Relaxed structures: amorphous SiO2/HfO2 with an oxide layer of 75% In and 25% Zr

Each slab has the added oxide between SiO2 below and HfO2 above. Learned potentials melted, quenched and relaxed it. DFT then relaxed only its middle, for up to 12 steps.

A slab (Hf24In6O109Si24Zr2), relaxed in r2SCAN:
165
Lattice="10.5 0 0 0 10.5 0 0 0 29" pbc="T T F"
O 0.8 4.905 5.3
O 2.121 7.28 5.284
O 0.813 2.128 5.645
O 3.674 9.359 5.589
O 4.831 1.484 5.694
O 10.127 7.461 5.655
O 3.021 3.514 5.761
Si 0.868 6.426 5.868
O 6.137 9.443 5.924
Si 1.425 3.586 6.048
O 0.05 10.174 6.058
Si 4.831 10.38 6.168
Si 3.241 7.932 6.256
Si 4.372 2.923 6.449
O 5.405 4.219 6.434
O 4.287 6.705 6.44
Si 9.913 8.779 6.609
O 6.742 6.724 6.677
Si 0.687 0.964 6.795
O 8.355 8.876 6.838
Si 6.857 8.357 6.92
Si 5.452 5.758 7.047
O 2.126 0.716 7.538
O 1.055 6.288 7.486
O 1.073 3.748 7.624
O 2.691 8.242 7.773
O 4.603 10.493 7.76
O 10.264 1.556 8.019
O 4.023 2.496 7.992
O 0.096 8.623 8.071
Si 3.498 0.993 8.39
Si 1.317 7.613 8.376
O 6.269 8.581 8.406
O 5.309 5.519 8.654
Si 0.381 2.865 8.778
O 5.961 2.94 9.316
O 9.695 3.835 9.259
Si 5.942 4.518 9.734
O 6.24 0.268 9.943
Si 5.978 9.142 9.9
O 3.366 0.789 9.953
O 1.407 2.696 9.998
O 1.422 7.21 9.983
O 7.493 4.796 10.13
Si 6.51 1.779 10.328
O 8.094 2.075 10.319
O 4.383 8.916 10.279
Si 8.589 3.629 10.38
O 6.968 8.449 10.962
Si 3.449 10.048 11
O 5.051 4.692 11.059
Si 1.816 3.372 11.415
O 1.608 4.98 11.454
Si 1.506 6.624 11.519
O 1.951 9.755 11.518
O 5.885 2.245 11.777
O 3.312 2.927 11.762
O 9.197 3.72 11.853
Si 4.81 3.433 12.04
O 4.378 0 12.26
O 0.184 7.011 12.424
O 2.816 7.184 12.355
O 0.913 2.515 12.488
Si 9.83 2.708 12.944
In 6.962 8.129 12.935
In 0.881 0.073 13.04
O 9.458 1.106 13.104
O 5.396 6.88 13.215
O 4.959 3.963 13.545
Si 3.866 7.075 13.596
Si 10.111 7.411 13.921
O 10.068 9.081 13.916
O 8.46 7.042 14.128
Hf 4.488 10.421 14.14
O 9.673 3.554 14.263
O 6.663 9.718 14.278
O 2.444 0.414 14.44
O 2.582 3.311 14.545
O 3.349 5.845 14.524
Si 3.814 4.29 14.64
O 3.896 8.434 14.628
O 4.952 1.542 15.035
In 8.727 10.346 15.016
O 0.48 6.829 15.106
O 10.413 1.214 15.669
O 7.439 3.964 15.697
Hf 1.784 1.95 15.77
In 7.67 6.056 15.956
O 4.56 4.14 16.065
Zr 9.316 3.057 16.15
O 7.821 1.319 16.299
Hf 6.042 2.617 16.274
O 0.751 3.606 16.401
In 1.102 5.7 16.696
In 4.358 8.148 16.683
O 9.322 5.301 17.009
O 8.584 8.918 17.001
O 5.927 6.551 17.069
O 2.987 6.71 17.271
O 2.467 1.64 17.605
O 5.703 1.204 17.741
O 2.7 9.167 17.701
O 2.519 4.484 17.942
O 5.872 9.015 17.882
O 5.942 3.736 18.023
Zr 4.411 5.146 17.981
Hf 7.346 10.493 17.993
O 9.309 3.047 18.249
O 9.433 0.056 18.599
O 0.495 6.915 18.588
Hf 9.549 8.498 18.813
O 8.178 6.843 19.042
Hf 2.521 0.147 19.105
Hf 9.306 5.03 19.06
Hf 2.494 7.721 19.184
Hf 2.298 3.069 19.304
O 4.44 6.771 19.344
Hf 6.309 7.66 19.307
Hf 5.671 2.386 19.452
O 7.448 1.352 19.592
O 1 1.466 19.708
O 3.848 1.548 19.712
Hf 9.499 1.722 19.653
O 0.953 9.207 19.732
O 4.167 4.041 19.812
O 0.582 4.211 19.848
O 7.632 9.195 19.756
O 7.743 4.253 19.921
O 3.84 9.286 19.896
O 2.421 2.826 21.453
O 5.918 2.828 21.454
O 9.419 2.823 21.457
O 2.42 8.074 21.468
O 5.918 8.076 21.469
O 9.419 8.072 21.467
O 2.42 0.1 21.656
O 5.923 0.101 21.658
O 9.421 0.095 21.661
O 2.42 5.353 21.653
O 5.925 5.353 21.658
O 9.422 5.351 21.654
Hf 0.67 4.238 21.939
Hf 4.171 4.24 21.939
Hf 7.673 4.238 21.942
Hf 0.672 9.486 21.952
Hf 4.17 9.488 21.952
Hf 7.669 9.486 21.954
Hf 2.422 1.577 23.038
Hf 5.921 1.576 23.039
Hf 9.421 1.572 23.04
Hf 2.421 6.819 23.048
Hf 5.923 6.821 23.049
Hf 9.422 6.819 23.048
O 0.673 2.867 23.409
O 4.167 2.869 23.409
O 7.667 2.865 23.411
O 0.671 8.114 23.424
O 4.17 8.114 23.424
O 7.666 8.113 23.425
O 0.671 0.428 23.47
O 4.171 0.429 23.469
O 7.671 0.427 23.474
O 0.67 5.672 23.469
O 4.171 5.673 23.468
O 7.676 5.672 23.472

A slab (Hf24In6O109Si24Zr2), relaxed in r2SCAN:
165
Lattice="10.5 0 0 0 10.5 0 0 0 29" pbc="T T F"
O 8.537 1.519 5.229
O 7.318 6.586 5.332
O 7.627 9.33 5.266
O 8.149 4.062 5.504
O 9.685 7.836 5.462
O 0.241 3.421 5.572
O 1.026 5.926 5.736
Si 9.214 2.897 5.889
O 5.529 4.662 5.876
Si 8.112 7.9 5.896
Si 7.677 0.293 5.96
O 2.837 4.144 6.124
Si 7.079 5.138 6.066
Si 0.442 7.311 6.314
O 6.146 0.677 6.394
Si 1.261 4.443 6.373
O 1.574 8.473 6.58
Si 4.309 4.074 6.802
O 4.557 2.524 7.114
O 8.451 0.153 7.378
O 9.367 2.627 7.486
O 7.882 7.853 7.517
Si 5.653 1.527 7.713
O 7.405 5.312 7.658
O 10.353 6.924 7.765
O 3.285 7.091 7.878
O 0.984 4.418 7.993
Si 2.449 8.462 7.964
Si 8.473 1.536 8.246
O 4.376 4.827 8.237
O 7.002 2.208 8.316
O 3.362 9.729 8.312
Si 7.291 6.694 8.506
O 5.745 7.101 8.654
Si 4.351 6.326 8.812
O 5.361 0.533 8.937
O 1.355 8.553 9.175
Si 0.426 7.261 9.303
Si 3.889 0.212 9.435
O 3.152 1.673 9.415
Si 0.839 4.59 9.569
O 8.945 1.258 9.76
O 1.415 6.073 9.791
O 7.702 6.261 10.014
O 9.829 4.651 10.163
O 1.728 3.555 10.406
O 3.89 6.33 10.378
O 9.862 7.297 10.526
Si 3.126 2.798 10.562
O 4.384 3.826 10.787
Si 9.042 5.91 10.85
O 3.836 10.099 10.913
O 7.52 3.017 11.129
Si 8.312 1.616 11.225
Si 4.09 5.268 11.582
O 7.27 0.453 11.733
O 3.172 1.929 11.944
O 1.447 10.409 11.983
Si 2.992 0.274 12.121
O 5.586 5.806 12.174
O 6.606 8.49 12.236
O 9.525 1.659 12.293
O 8.726 5.524 12.411
In 6.644 3.968 12.597
O 3.137 4.849 12.791
Si 7.443 9.773 12.838
Si 5.76 7.327 12.994
O 9.014 9.545 13.12
Zr 0.042 0.327 13.329
O 4.234 7.739 13.294
O 3.647 0.037 13.553
O 5.349 2.914 13.851
In 3.268 2.986 13.856
O 1.411 1.971 14.015
Si 8.962 5.209 14.066
O 6.656 6.965 14.255
O 6.821 10.288 14.283
O 10.004 4.002 14.42
O 7.515 4.457 14.448
O 1.187 9.16 14.461
Hf 3.26 8.889 14.638
O 9.544 6.5 14.806
O 9.982 1.034 15.53
Zr 0.672 2.951 15.563
Si 6.106 10.22 15.728
Hf 6 3.199 15.755
O 5.136 8.895 15.757
O 4.862 4.858 15.872
In 0.775 6.666 15.918
O 2.842 7.318 15.912
O 5.322 1.132 16.021
O 1.687 4.727 16.031
O 2.975 2.593 16.056
In 5.884 6.755 16.06
In 0.75 9.968 16.309
O 2.864 10.099 16.439
O 7.738 2.946 16.753
O 7.183 10.195 16.992
Hf 3.323 4.606 17.27
Hf 8.672 1.16 17.36
O 7.258 6.045 17.438
Hf 3.64 1.283 17.608
O 10.224 2.808 17.594
O 10.198 6.077 17.64
O 1.085 8.281 17.56
O 5.07 3.043 17.658
In 8.811 4.621 17.758
Hf 3.243 8.191 17.82
O 4.787 6.783 17.892
O 9.889 10.211 17.878
O 4.537 9.838 18.263
O 2.452 6.06 18.36
O 1.921 0.811 18.581
O 2.659 3.19 18.56
O 7.483 1.33 19.032
Hf 6.282 6.234 19.229
Hf 6.226 10.126 19.219
Hf 0.878 2.755 19.343
Hf 0.771 6.578 19.273
Hf 6.175 2.99 19.388
O 7.556 4.471 19.417
Hf 0.749 9.788 19.39
O 6.443 8.207 19.552
O 2.351 8.417 19.609
O 4.943 1.29 19.763
O 0.033 4.627 19.784
O 4.999 4.703 19.807
O 10.273 1.165 19.927
O 10.106 8.161 19.893
O 0.885 2.932 21.479
O 6.133 2.937 21.458
O 0.884 6.436 21.482
O 6.131 6.441 21.461
O 0.885 9.938 21.48
O 6.13 9.947 21.457
O 3.603 2.939 21.662
O 8.858 2.933 21.666
O 3.601 6.44 21.659
O 8.858 6.437 21.669
O 3.601 9.94 21.66
O 8.857 9.936 21.664
Hf 4.721 1.19 21.941
Hf 4.719 4.69 21.942
Hf 4.718 8.191 21.94
Hf 9.976 1.185 21.961
Hf 9.973 4.685 21.964
Hf 9.974 8.188 21.963
Hf 7.381 2.935 23.047
Hf 7.381 6.438 23.048
Hf 7.381 9.938 23.046
Hf 2.14 2.936 23.061
Hf 2.14 6.437 23.061
Hf 2.14 9.938 23.062
O 0.845 1.189 23.438
O 6.088 1.194 23.418
O 0.843 4.687 23.438
O 6.088 4.692 23.415
O 0.844 8.189 23.438
O 6.088 8.197 23.411
O 3.289 1.187 23.479
O 8.53 1.184 23.48
O 3.287 4.689 23.476
O 8.527 4.685 23.479
O 3.288 8.188 23.477
O 8.528 8.188 23.481

A slab (Hf24In6O109Si24Zr2), relaxed in r2SCAN:
165
Lattice="10.5 0 0 0 10.5 0 0 0 29" pbc="T T F"
O 0.289 7.352 5.293
O 8.168 8.371 5.292
O 5.524 9.154 5.423
O 7.539 0.433 5.452
O 8.546 5.795 5.501
O 2.95 8.216 5.498
O 7.878 3.098 5.827
Si 9.219 7.242 5.826
Si 7.068 9.426 5.893
O 3.415 0.221 6.154
O 9.895 1.526 6.22
O 10.325 4.081 6.198
Si 1.636 7.568 6.22
Si 4.06 9.236 6.153
Si 8.265 1.59 6.329
O 1.94 2.366 6.347
Si 8.732 4.411 6.32
Si 0.412 2.685 6.763
O 2.099 6.208 6.992
Si 2.875 1.327 7.198
O 9.375 7.399 7.444
O 1.203 8.597 7.409
O 7.112 9.356 7.525
O 4.313 8.902 7.704
O 4.19 2.051 7.843
O 7.849 1.303 7.907
O 8.316 4.594 7.864
Si 10.303 8.498 8.207
O 9.588 9.929 8.157
O 1.874 0.763 8.388
O 0.317 2.795 8.392
O 5.764 4.244 8.393
O 3.12 4.274 8.418
Si 2.657 5.803 8.467
Si 8.041 10.284 8.493
Si 4.426 3.384 8.746
Si 7.109 5.078 8.874
O 3.954 6.67 8.923
O 7 6.729 9.028
Si 4.089 8.251 9.148
Si 0.962 1.695 9.404
O 1.571 6.139 9.608
O 0.105 8.188 9.792
O 2.698 8.65 9.885
O 7.699 9.486 9.877
Si 6.891 8.019 10.086
O 5.344 8.532 10.093
O 4.527 2.996 10.307
Si 1.525 7.604 10.327
O 2.035 2.322 10.399
O 7.453 4.576 10.353
O 10.358 1.154 10.477
Si 3.225 2.848 11.277
O 8.398 2.506 11.537
O 7.326 7.486 11.535
Si 7.723 3.949 11.783
Si 9.763 1.717 11.924
O 1.771 7.364 11.909
O 2.882 4.243 11.999
O 3.758 1.981 12.557
O 6.345 4.038 12.719
O 9.261 0.434 12.799
O 0.34 2.617 12.804
O 8.698 4.813 12.756
O 4.088 6.127 13.12
Si 2.643 6.83 13.155
In 7.257 8.405 13.286
Zr 4.386 4.148 13.427
O 5.466 9.348 13.519
O 1.112 10.374 13.712
In 0.093 4.446 13.854
In 2.406 1.403 14.045
Si 10.034 10.184 14.031
O 1.598 6.04 14.141
O 9.125 8.769 14.104
O 3.036 8.159 14.152
O 8.075 2.791 14.45
Hf 7.473 4.696 14.597
Si 4.301 9.191 14.577
O 3.178 3.179 14.912
O 9.276 5.794 14.885
O 6.942 6.941 15.038
O 5.478 4.484 15.205
O 3.594 10.497 15.219
O 9.791 0.472 15.484
O 0.495 8.659 15.686
O 0.093 3.381 15.792
Hf 9.372 7.422 15.945
O 4.868 8.421 15.943
Zr 2.195 7.274 16.032
Hf 8.796 2.33 16.156
Si 6.339 7.788 16.325
O 7.622 8.803 16.511
O 7.916 4.199 16.579
O 3.157 5.681 16.607
Hf 4.154 3.796 16.688
O 0.558 6.438 16.797
Hf 0.539 10.151 17.099
O 7.24 1.533 17.303
O 4.657 1.902 17.284
In 0.935 4.517 17.332
O 2.24 8.701 17.519
In 3.925 10.402 17.636
O 8.706 6.528 17.691
O 6.038 6.973 17.705
O 2.022 0.853 17.774
O 9.628 1.078 17.858
O 2.653 3.619 18.085
O 5.502 4.094 18.242
O 9.786 9.013 18.15
O 5.874 9.89 18.214
Hf 7.864 10.196 18.155
Hf 7.239 5.148 18.266
Hf 5.978 2.182 18.889
O 0.294 3.547 19.032
O 7.784 3.492 19.243
Hf 2.233 2.163 19.381
Hf 9.23 7.467 19.433
Hf 9.397 2.272 19.546
In 2.469 7.65 19.454
Hf 5.617 8.107 19.529
O 3.915 9.16 19.474
O 7.643 8.774 19.6
O 7.633 1.007 19.844
O 4.125 1.509 19.809
O 0.608 6.731 19.813
O 4.238 6.572 19.911
O 0.602 1.125 20.024
O 7.634 6.228 19.957
O 2.364 2.381 21.578
O 5.86 2.378 21.577
O 9.364 2.376 21.577
O 2.356 7.629 21.573
O 5.863 7.627 21.575
O 9.365 7.626 21.575
O 2.362 5.103 21.768
O 5.863 5.101 21.768
O 9.363 5.098 21.764
O 2.363 10.355 21.769
O 5.863 10.351 21.767
O 9.363 10.351 21.766
Hf 0.614 0.971 22.06
Hf 4.114 0.972 22.061
Hf 7.613 0.969 22.059
Hf 0.612 6.221 22.057
Hf 4.112 6.219 22.056
Hf 7.614 6.218 22.057
Hf 2.362 3.635 23.161
Hf 5.862 3.634 23.16
Hf 9.363 3.634 23.159
Hf 2.361 8.883 23.157
Hf 5.862 8.884 23.156
Hf 9.363 8.883 23.158
O 0.613 2.343 23.532
O 4.114 2.344 23.533
O 7.612 2.342 23.529
O 0.612 7.592 23.53
O 4.109 7.594 23.524
O 7.614 7.592 23.527
O 0.611 4.785 23.586
O 4.112 4.785 23.586
O 7.614 4.784 23.587
O 0.612 10.034 23.587
O 4.113 10.034 23.586
O 7.612 10.033 23.586

A slab (Hf24In6O109Si24Zr2), relaxed in r2SCAN:
165
Lattice="10.5 0 0 0 10.5 0 0 0 29" pbc="T T F"
O 8.62 4.161 5.179
O 0.747 5.16 5.337
O 5.714 4.137 5.372
O 2.702 7.331 5.465
O 5.277 7.773 5.651
O 3.892 2.138 5.799
Si 7.195 4.681 5.849
O 7.341 6.293 5.788
Si 10.064 4.243 5.999
O 3.81 9.864 5.976
O 3.202 4.806 6.087
Si 2.022 5.938 6.054
Si 4.367 3.67 6.222
Si 3.845 8.242 6.219
O 0.061 2.708 6.348
O 7.486 8.92 6.437
Si 6.628 7.547 6.505
O 9.301 0.423 6.617
Si 3.911 0.792 6.757
Si 8.727 9.537 7.268
O 7.202 4.192 7.387
O 1.394 6.51 7.436
O 9.757 8.275 7.351
Si 9.943 1.676 7.472
O 9.688 4.899 7.45
O 2.667 0.768 7.768
O 5.21 1.019 7.753
O 4.679 3.568 7.811
O 3.847 7.892 7.823
O 6.277 7.185 8.072
Si 0.535 7.675 8.157
Si 8.517 4.153 8.307
O 8.979 2.593 8.424
O 1.433 8.998 8.401
O 0.371 0.977 8.604
Si 5.148 2.332 8.74
O 8.257 10.079 8.719
Si 1.675 0.043 8.805
Si 4.896 7.31 8.93
O 4.387 5.866 9.497
O 10.344 7.051 9.523
O 6.5 2.771 9.553
O 8.446 5.065 9.628
O 4.073 1.973 9.909
O 5.086 8.257 10.203
Si 8.554 10.325 10.305
O 1.978 0.133 10.386
Si 9.282 6.201 10.418
O 8.276 1.333 10.758
O 10.045 9.963 10.844
O 2.221 5.279 10.93
Si 3.844 5.329 10.933
Si 7.122 2.416 11.051
O 7.499 9.455 11.129
O 8.255 7.037 11.317
Si 0.803 0.286 11.521
Si 4.336 2.311 11.482
O 4.419 3.949 11.477
O 10.221 5.373 11.497
Si 4.799 7.936 11.762
O 5.846 1.825 11.874
O 7.867 3.553 11.904
O 0.442 1.76 11.975
O 4.25 6.442 12.029
Si 1.215 5.72 12.113
Si 7.649 8.273 12.204
O 3.618 8.938 12.186
O 3.26 1.717 12.483
O 1.428 7.286 12.489
In 9.779 3.28 12.552
O 6.106 8.029 12.669
O 1.338 9.93 12.846
Si 2.252 8.596 12.971
O 1.158 4.737 13.379
O 8.478 8.591 13.508
In 3.229 1.215 14.419
O 2.792 8.403 14.511
O 9.62 3.253 14.6
O 5.029 0.21 14.827
O 2.88 3.162 15.193
O 10.249 8.742 15.428
Zr 1.109 4.537 15.452
O 6.384 5.101 15.534
In 8.213 8.646 15.513
O 6.19 8.056 15.739
Hf 4.484 9.094 15.685
O 6.526 2.459 15.818
O 2.091 6.198 15.811
In 4.803 3.645 15.854
Zr 8.139 3.809 15.873
O 2.565 10.401 16.004
O 9.781 5.259 16.077
Hf 1.401 8.484 16.136
Hf 6.214 6.435 17.115
O 4.117 7.518 17.235
In 6.257 1.014 17.327
O 8.105 7.481 17.298
O 8.647 2.49 17.378
O 8.034 10.198 17.435
O 4.282 2.156 17.459
O 1.398 4.455 17.583
O 4.567 4.916 17.623
O 4.678 10.013 17.578
O 1.015 1.845 17.692
O 7.699 4.917 17.722
O 0.98 7.218 17.74
O 0.892 9.799 17.768
Hf 2.771 0.823 17.992
Hf 2.751 6.027 17.96
In 9.612 6.082 17.971
Hf 9.781 0.879 18.107
O 6.366 2.251 19.013
O 6.185 7.458 18.964
Hf 7.902 8.733 19.145
Hf 1.053 3.321 19.237
Hf 4.599 3.449 19.218
Hf 7.968 3.504 19.229
Hf 4.546 8.668 19.207
Hf 0.914 8.534 19.343
O 2.786 7.495 19.436
O 2.81 2.253 19.486
O 9.61 7.567 19.483
O 9.763 2.189 19.586
O 9.828 4.718 19.584
O 2.815 10.04 19.591
O 2.811 4.791 19.66
O 6.266 9.892 19.718
O 9.659 10.044 19.663
O 6.228 4.623 19.788
O 1.008 3.596 21.339
O 4.507 3.602 21.337
O 8.015 3.596 21.339
O 1.011 8.845 21.347
O 8.019 8.845 21.348
O 4.51 8.85 21.345
O 1.007 0.873 21.542
O 4.509 0.875 21.537
O 8.011 0.872 21.541
O 1.01 6.124 21.54
O 4.511 6.128 21.532
O 8.012 6.125 21.537
Hf 2.76 5.014 21.821
Hf 6.26 5.015 21.82
Hf 9.761 5.011 21.825
Hf 2.757 10.262 21.829
Hf 6.259 10.263 21.829
Hf 9.761 10.26 21.833
Hf 8.009 2.349 22.925
Hf 1.008 2.351 22.927
Hf 4.508 2.351 22.921
Hf 1.011 7.597 22.931
Hf 4.512 7.598 22.927
Hf 8.014 7.596 22.93
O 6.257 1.205 23.349
O 2.757 3.646 23.296
O 6.257 3.645 23.291
O 9.758 3.645 23.301
O 2.764 6.451 23.349
O 6.261 6.452 23.348
O 2.759 8.894 23.303
O 6.262 8.894 23.301
O 9.764 8.892 23.31
O 2.759 1.206 23.352
O 9.757 1.203 23.355
O 9.76 6.45 23.353

A slab (Hf24In6O109Si24Zr2), relaxed in r2SCAN:
165
Lattice="10.5 0 0 0 10.5 0 0 0 29" pbc="T T F"
O 6.755 5.609 5.273
O 3.919 6.022 5.263
O 9.316 6.219 5.28
O 10.026 8.776 5.279
O 8.464 3.611 5.447
O 1.366 6.71 5.446
O 8.96 0.891 5.662
Si 8.218 5.173 5.846
Si 10.4 7.28 5.847
Si 5.292 5.45 5.946
O 2.693 2.35 5.96
O 5.055 3.831 6.014
O 0.951 0.298 6.127
Si 9.948 10.167 6.13
Si 2.692 6.386 6.297
Si 8.991 2.382 6.366
Si 4.161 2.634 6.631
O 0.071 2.704 6.639
O 4.995 1.237 6.654
Si 1.38 1.749 6.725
O 3.12 7.67 7.191
O 5.401 6.365 7.313
O 5.299 9.043 7.265
O 2.547 5.173 7.39
O 8.339 5.241 7.465
O 10.437 7.407 7.478
O 9.418 9.768 7.628
O 8.08 2.36 7.72
Si 5.199 0.071 7.78
Si 4.609 7.704 7.848
O 3.86 3.095 8.154
O 1.715 1.569 8.289
O 6.625 0.3 8.488
Si 9.597 8.398 8.478
O 1.726 9.323 8.492
Si 7.952 1.113 8.735
Si 3.162 4.442 8.718
O 8.208 7.57 8.747
O 3.906 0.121 8.759
Si 8.342 5.941 8.906
Si 2.293 0.217 9.004
O 4.656 7.876 9.431
O 4.267 5.301 9.494
O 7.026 5.403 9.738
O 2.125 3.873 9.851
O 8.851 1.056 9.972
O 9.588 5.726 9.967
O 10.09 8.757 9.954
Si 4.137 6.66 10.357
In 1.566 8.478 10.412
O 1.786 0.254 10.566
O 2.643 6.844 10.79
In 10.342 0.567 11.342
Si 6.635 5.625 11.312
O 3.663 2.249 11.426
Si 2.36 3.253 11.352
O 5.259 6.587 11.539
Si 9.47 5.949 11.613
O 0.875 2.544 11.834
O 7.928 6.369 11.944
O 6.059 4.394 12.137
O 10.47 7.052 12.225
O 9.735 4.533 12.312
O 6.289 1.568 12.389
O 2.671 4.454 12.364
O 1.902 8.736 12.581
Si 4.659 1.723 12.658
O 9.941 9.633 12.666
O 8.999 2.024 12.777
Si 10.236 3.154 12.957
O 4.133 0.249 13.067
Si 0.362 8.395 13.098
Zr 4.398 4.981 13.229
Si 7.497 1.65 13.52
Hf 3.645 8.94 13.742
O 4.511 2.903 13.796
O 3.813 6.872 13.923
O 7.646 0.228 14.284
O 0.342 3.266 14.396
O 7.142 2.741 14.644
O 5.479 8.758 14.62
O 1.217 0.817 14.685
O 0.448 8.206 14.69
O 5.377 5.028 15.039
O 8.373 7.929 15.49
O 2.984 9.341 15.543
O 2.511 4.411 15.56
Zr 7.045 9.354 15.598
Hf 1.728 2.448 15.716
Hf 5.545 3.18 15.821
In 4.685 6.784 15.901
Hf 0.89 9.81 15.861
O 3.913 1.924 16.042
O 9.692 0.009 16.809
Si 2.037 5.302 16.804
Hf 4.016 0.066 16.912
O 2.771 6.752 16.914
Hf 9.307 6.975 16.892
O 6.058 0.142 16.971
O 0.429 5.559 17.082
O 1.971 0.606 17.212
O 0.423 2.844 17.156
O 8.016 5.569 17.152
O 5.829 7.881 17.161
In 9.036 2.073 17.325
O 7.013 2.625 17.294
O 0.55 8.381 17.503
O 5.268 4.443 17.593
O 2.407 4.402 18.159
O 8.601 8.117 18.375
O 3.644 9.088 18.441
O 4.265 1.204 18.632
Hf 7.147 4.506 18.564
Hf 9.684 9.659 18.706
O 9.019 3.729 18.832
Hf 2.082 7.794 18.827
O 8.388 0.693 18.853
Hf 6.336 1.061 18.909
Hf 0.402 4.319 19
Hf 5.37 7.934 19.108
In 2.313 0.974 19.28
In 4.134 4.683 19.348
O 3.727 6.706 19.38
O 6.34 6.124 19.623
O 1.135 9.679 19.637
O 6.305 2.893 19.743
O 1 6.23 19.652
O 6.224 9.677 19.688
O 1.263 2.679 19.75
O 4.958 0.98 21.337
O 10.209 0.985 21.334
O 4.962 4.481 21.337
O 10.212 4.486 21.336
O 4.964 7.986 21.34
O 10.215 7.978 21.338
O 2.233 0.979 21.53
O 7.483 0.981 21.534
O 2.237 4.481 21.532
O 7.487 4.482 21.531
O 2.242 7.98 21.531
O 7.489 7.979 21.533
Hf 1.119 2.731 21.818
Hf 6.369 2.731 21.821
Hf 1.121 6.231 21.821
Hf 6.373 6.23 21.822
Hf 1.122 9.728 21.817
Hf 6.37 9.729 21.822
Hf 3.704 0.979 22.919
Hf 8.954 0.981 22.919
Hf 3.705 4.478 22.921
Hf 8.956 4.481 22.92
Hf 3.708 7.979 22.922
Hf 8.958 7.979 22.921
O 2.555 2.728 23.347
O 4.996 2.73 23.289
O 7.806 2.732 23.348
O 10.246 2.733 23.287
O 4.999 6.228 23.29
O 10.25 6.23 23.293
O 2.557 9.728 23.346
O 4.999 9.731 23.295
O 7.808 9.729 23.348
O 10.248 9.732 23.285
O 2.558 6.23 23.351
O 7.809 6.23 23.35

A slab (Hf24In6O109Si24Zr2), relaxed in r2SCAN:
165
Lattice="10.5 0 0 0 10.5 0 0 0 29" pbc="T T F"
O 9.346 1.275 5.247
O 10.116 6.56 5.232
O 10.09 9.16 5.163
O 9.196 4.045 5.378
O 2.081 8.043 5.472
Si 0.441 7.893 5.744
O 7.469 5.895 5.913
Si 9.2 10.285 5.939
Si 9.087 5.543 6.024
O 7.614 9.796 6.035
O 4.703 9.292 6.062
O 5.853 1.203 6.229
Si 9.341 2.633 6.168
O 4.55 5.86 6.219
Si 3.198 8.731 6.544
Si 6.062 10.117 6.574
O 5.995 3.833 6.69
Si 6.083 5.442 6.686
O 8.076 2.392 7.147
O 0.166 2.857 7.07
O 2.293 9.936 7.138
Si 6.465 2.39 7.172
O 10.027 10.475 7.344
Si 3.392 6.002 7.42
O 0.282 7.858 7.386
O 1.754 5.787 7.487
O 9.614 5.577 7.6
O 3.493 7.612 7.697
Si 1.002 10.329 8.038
O 6.267 6.156 8.129
Si 0.398 6.431 8.196
O 6.15 9.936 8.191
O 3.85 4.76 8.39
O 1.461 1.271 8.619
Si 0.568 2.601 8.612
O 6.029 2.026 8.69
Si 6.484 0.557 9.262
O 1.506 3.821 9.256
O 8.05 0.597 9.452
O 0.892 9.607 9.538
O 9.805 2.493 9.587
Si 2.968 4.384 9.741
Si 6.491 5.836 9.725
O 0.177 6.559 9.766
O 6.058 4.359 10.124
O 8.051 6.113 10.08
Si 8.895 1.507 10.498
O 3.06 5.896 10.454
O 5.719 0.343 10.639
O 5.556 6.838 10.6
O 3.478 3.133 10.743
Si 9.424 6.443 10.817
O 3.931 8.751 10.786
Si 0.699 10.322 11.007
Si 4.033 7.124 11.053
O 1.451 1.261 11.196
O 9.697 0.339 11.264
O 8.037 2.36 11.519
In 6.108 2.906 11.453
O 9.263 7.832 11.623
Si 4.706 9.956 11.605
Si 2.779 1.956 11.761
O 3.696 0.656 11.94
O 9.859 5.341 11.929
O 0.908 9.214 12.202
O 3.686 7.07 12.634
Si 10.098 8.457 12.861
O 5.51 9.506 12.898
O 1.778 5.264 13.025
O 2.616 2.655 13.191
O 5.604 2.277 13.273
Si 0.197 5.482 13.307
Si 3.109 5.951 13.621
O 0.178 7.126 13.759
O 9.239 9.34 13.839
O 4.333 4.956 13.974
In 6.045 0.336 14.349
O 10.124 4.525 14.443
Zr 4.105 2.847 14.533
O 7.979 1.277 14.695
In 9.514 2.655 14.93
O 4.096 0.984 15.139
O 2.825 6.513 15.141
O 0.224 0.984 15.457
Hf 8.959 10.22 15.627
In 1.331 7.796 15.745
O 5.888 3.963 15.772
O 6.942 9.558 15.841
Hf 4.528 5.382 16.11
O 3.154 3.778 16.167
In 2.206 0.801 16.334
O 10.118 8.701 16.293
O 2.714 9.241 16.285
O 5.296 7.096 16.799
O 8.873 2.863 16.895
In 6.899 3.515 17.506
Zr 6.412 8.527 17.562
O 3.829 1.618 17.754
O 8.643 10.383 17.807
O 1.203 2.322 17.919
O 1.246 7.567 17.949
O 4.653 4.706 18.064
O 1.244 4.837 18.054
O 8.257 7.767 18.051
O 8.321 4.941 18.153
O 4.814 9.664 18.197
O 1.227 10.186 18.182
Hf 2.916 3.453 18.314
Hf 10.054 3.683 18.347
Hf 2.915 8.921 18.336
Hf 10.007 8.793 18.396
O 6.546 2 18.889
O 3.207 7.28 19.448
O 6.266 7.344 19.402
Hf 8.168 0.827 19.546
Hf 4.723 0.855 19.451
Hf 1.189 1.081 19.647
O 9.805 2.145 19.63
Hf 1.272 6.184 19.568
Hf 8.127 6.308 19.585
Hf 4.832 5.987 19.668
O 10.021 7.327 19.807
O 2.944 2.169 19.949
O 2.95 4.822 20.041
O 2.977 10.119 20.014
O 10.071 4.843 20.056
O 6.521 4.899 20.117
O 9.948 10.1 20.063
O 6.534 10.233 20.064
O 1.234 0.776 21.71
O 4.746 0.771 21.715
O 8.246 0.776 21.712
O 1.229 6.024 21.707
O 4.745 6.021 21.709
O 8.234 6.026 21.71
O 1.235 3.5 21.901
O 4.738 3.495 21.899
O 8.235 3.499 21.903
O 4.743 8.748 21.902
O 8.241 8.749 21.907
O 1.24 8.751 21.897
Hf 2.986 4.614 22.188
Hf 6.487 4.618 22.193
Hf 9.984 4.619 22.191
Hf 2.991 9.867 22.194
Hf 6.494 9.866 22.196
Hf 9.991 9.871 22.194
Hf 1.236 2.034 23.292
Hf 4.739 2.033 23.294
Hf 8.238 2.033 23.294
Hf 1.237 7.284 23.287
Hf 4.74 7.28 23.291
Hf 8.24 7.281 23.295
O 2.988 0.742 23.661
O 6.494 0.743 23.665
O 9.991 0.742 23.668
O 2.987 3.183 23.719
O 6.484 3.184 23.723
O 9.986 3.185 23.721
O 2.987 5.991 23.653
O 6.489 5.991 23.667
O 9.985 5.992 23.663
O 2.988 8.431 23.719
O 6.488 8.433 23.724
O 9.993 8.434 23.721
